Relaxed structures from a DFT study of these cases:
- interstitial O in VSi2 (P6222)
- off-center O on V's site in VSi2 (P6222)
- off-center O on Si's site in VSi2 (P6222)

They can include metastable forms and reference structures, such as a clean host or a free molecule. Learned potentials proposed many of the starting structures, and made any amorphous part.

A periodic cell (OSi161V81), relaxed in r2SCAN:
243
Lattice="13.5865 0 0 -6.7932 11.7662 0 0 0 18.989" pbc="T T T"
Si 1.127 0.648 0.986
Si 10.155 0.635 1.049
V 3.416 1.959 0.988
V 12.446 1.957 1.022
Si 1.189 3.267 1.009
V 7.923 9.801 1.047
Si 5.676 11.12 1.048
Si 5.618 0.647 1.077
V 7.93 1.962 1.054
Si 5.699 3.29 1.051
Si 10.22 3.281 1.054
Si 3.361 4.516 1.094
Si -1.143 4.55 1.056
Si 7.908 4.564 1.057
V -3.388 5.878 1.058
V 1.137 5.881 1.063
V 5.666 5.884 1.055
Si -1.103 7.199 1.057
Si 3.423 7.194 1.063
Si 7.952 7.205 1.054
Si -3.423 8.489 1.056
Si 1.108 8.481 1.058
Si 5.634 8.478 1.055
V -1.142 9.806 1.064
V 3.393 9.804 1.055
Si -3.375 11.14 1.053
Si 1.148 11.13 1.059
Si -0.085 1.172 3.049
V 6.783 0.01 3.169
V 2.23 0.098 3.157
Si 9.054 1.278 3.163
Si 4.437 1.398 3.171
Si 6.788 2.643 3.163
Si 11.339 2.628 3.169
V 0.029 3.869 3.17
V 9.067 3.92 3.164
V 4.578 3.952 3.165
Si 2.288 5.128 3.18
Si -2.258 5.184 3.164
Si 6.802 5.197 3.17
Si 0.012 6.551 3.167
Si 4.531 6.561 3.166
Si 9.064 6.569 3.163
V 2.265 7.825 3.17
V 6.798 7.845 3.165
V -2.262 7.85 3.16
Si -4.532 9.122 3.161
Si -0.004 9.121 3.167
Si 4.524 9.116 3.164
Si -2.278 10.534 3.165
Si 2.256 10.486 3.167
Si 6.803 10.479 3.166
V 4.507 11.747 3.168
O 1.287 2.102 3.454
Si 3.365 3.274 5.214
Si 7.951 0.642 5.275
Si 3.449 0.652 5.288
Si 12.486 0.651 5.269
V 1.128 1.975 5.348
V 5.681 1.963 5.286
V 10.187 1.961 5.271
Si -1.17 3.279 5.29
Si 7.904 3.287 5.272
Si 1.175 4.574 5.287
Si 5.692 4.563 5.285
Si 10.215 4.564 5.275
V -1.133 5.884 5.269
V 3.406 5.907 5.281
V 7.935 5.889 5.276
Si -3.414 7.208 5.273
Si 1.102 7.209 5.274
Si 5.641 7.21 5.274
Si -1.113 8.488 5.273
Si 3.424 8.485 5.28
Si 7.957 8.487 5.275
V -3.396 9.81 5.268
V 1.127 9.809 5.276
V 5.662 9.814 5.272
Si -5.689 11.128 5.288
Si -1.159 11.136 5.273
Si 3.366 11.127 5.283
Si 1.106 0.63 7.416
Si 5.637 0.642 7.388
Si 10.168 0.643 7.388
V -1.118 1.965 7.395
V 3.389 1.964 7.395
V 7.928 1.963 7.385
Si 1.163 3.297 7.418
Si 5.687 3.286 7.387
Si 10.219 3.285 7.384
Si -1.154 4.566 7.387
Si 3.383 4.551 7.357
Si 7.903 4.564 7.384
V -3.394 5.885 7.384
V 1.139 5.89 7.386
V 5.666 5.889 7.388
Si -1.103 7.208 7.384
Si 3.426 7.21 7.391
Si 7.955 7.208 7.386
Si -3.422 8.487 7.383
Si 1.108 8.487 7.385
Si 5.64 8.489 7.386
V -5.662 9.807 7.389
V -1.131 9.809 7.383
V 3.4 9.809 7.389
Si -3.371 11.131 7.387
Si 1.161 11.13 7.386
Si 5.685 11.132 7.388
V 2.267 -0.001 9.503
V 6.794 0.002 9.495
V 11.321 -0.001 9.501
Si -0.003 1.279 9.508
Si 4.531 1.278 9.497
Si 9.059 1.279 9.495
Si 2.271 2.646 9.508
Si 6.795 2.646 9.494
Si 11.322 2.645 9.497
V -0.001 3.926 9.502
V 4.531 3.925 9.494
V 9.06 3.922 9.495
Si -2.263 5.202 9.495
Si 2.274 5.2 9.488
Si 6.796 5.2 9.495
Si 0.002 6.569 9.496
Si 4.531 6.568 9.496
Si 9.06 6.568 9.494
V -2.263 7.846 9.494
V 2.265 7.845 9.495
V 6.796 7.845 9.496
Si -4.528 9.121 9.495
Si 0 9.124 9.494
Si 4.529 9.122 9.496
Si -2.263 10.489 9.495
Si 2.265 10.49 9.496
Si 6.792 10.489 9.497
Si 3.425 0.638 11.606
Si 7.951 0.639 11.605
Si 12.479 0.638 11.607
V 1.134 1.962 11.608
V 5.663 1.962 11.604
V 10.189 1.962 11.604
Si -1.159 3.285 11.606
Si 3.375 3.287 11.607
Si 7.901 3.284 11.604
Si 1.163 4.565 11.602
Si 5.69 4.563 11.604
Si 10.216 4.562 11.604
V -1.131 5.884 11.604
V 3.399 5.885 11.605
V 7.927 5.884 11.604
Si -3.421 7.206 11.604
Si 1.107 7.207 11.605
Si 5.637 7.206 11.605
Si -1.105 8.483 11.604
Si 3.423 8.483 11.605
Si 7.953 8.482 11.605
V -3.396 9.805 11.604
V 1.132 9.806 11.605
V 5.66 9.804 11.605
Si -5.687 11.126 11.605
Si -1.156 11.126 11.604
Si 3.369 11.127 11.606
Si 1.107 0.637 13.709
Si 5.636 0.638 13.712
Si 10.161 0.639 13.713
V -1.134 1.962 13.71
V 3.397 1.96 13.71
V 7.925 1.961 13.714
Si 1.156 3.287 13.709
Si 5.688 3.284 13.713
Si 10.214 3.284 13.713
Si -1.16 4.563 13.713
Si 3.37 4.563 13.715
Si 7.9 4.561 13.714
V -3.397 5.884 13.714
V 1.132 5.884 13.714
V 5.661 5.883 13.715
Si -1.107 7.206 13.714
Si 3.422 7.206 13.715
Si 7.951 7.205 13.714
Si -3.422 8.482 13.714
Si 1.106 8.483 13.715
Si 5.634 8.482 13.715
V -5.661 9.804 13.712
V -1.132 9.805 13.714
V 3.395 9.805 13.715
Si -3.368 11.125 13.713
Si 1.157 11.127 13.714
Si 5.684 11.126 13.712
Si -0.009 1.269 15.806
Si 4.53 1.278 15.818
Si 9.053 1.274 15.824
Si 2.268 2.649 15.808
Si 6.792 2.642 15.825
Si 11.318 2.641 15.819
V -0.001 3.92 15.82
V 4.531 3.924 15.82
V 9.056 3.919 15.824
Si -2.266 5.198 15.823
Si 2.263 5.202 15.826
Si 6.793 5.198 15.825
Si 0 6.567 15.824
Si 4.526 6.563 15.827
Si 9.057 6.565 15.824
V -2.265 7.843 15.824
V 2.263 7.841 15.827
V 6.791 7.841 15.823
Si -4.53 9.119 15.822
Si -0.002 9.12 15.826
Si 4.523 9.117 15.825
Si -2.263 10.488 15.826
Si 2.26 10.486 15.825
Si 6.788 10.48 15.815
V -4.531 11.764 15.815
V -0.002 11.764 15.824
V 4.523 11.761 15.819
Si 3.416 0.632 17.914
Si 7.948 0.637 17.936
Si 12.477 0.632 17.918
V 1.123 1.959 17.88
V 5.649 1.961 17.939
V 10.186 1.96 17.929
Si -1.161 3.284 17.921
Si 3.368 3.287 17.916
Si 7.899 3.286 17.936
Si 1.146 4.561 17.936
Si 5.684 4.562 17.934
Si 10.216 4.56 17.935
V -1.134 5.883 17.932
V 3.393 5.878 17.948
V 7.927 5.881 17.934
Si -3.421 7.203 17.936
Si 1.105 7.203 17.937
Si 5.636 7.203 17.933
Si -1.109 8.484 17.937
Si 3.42 8.477 17.939
Si 7.952 8.478 17.932
V -3.398 9.802 17.931
V 1.128 9.805 17.936
V 5.66 9.8 17.93
Si -5.692 11.114 17.915
Si -1.158 11.13 17.942
Si 3.366 11.123 17.932
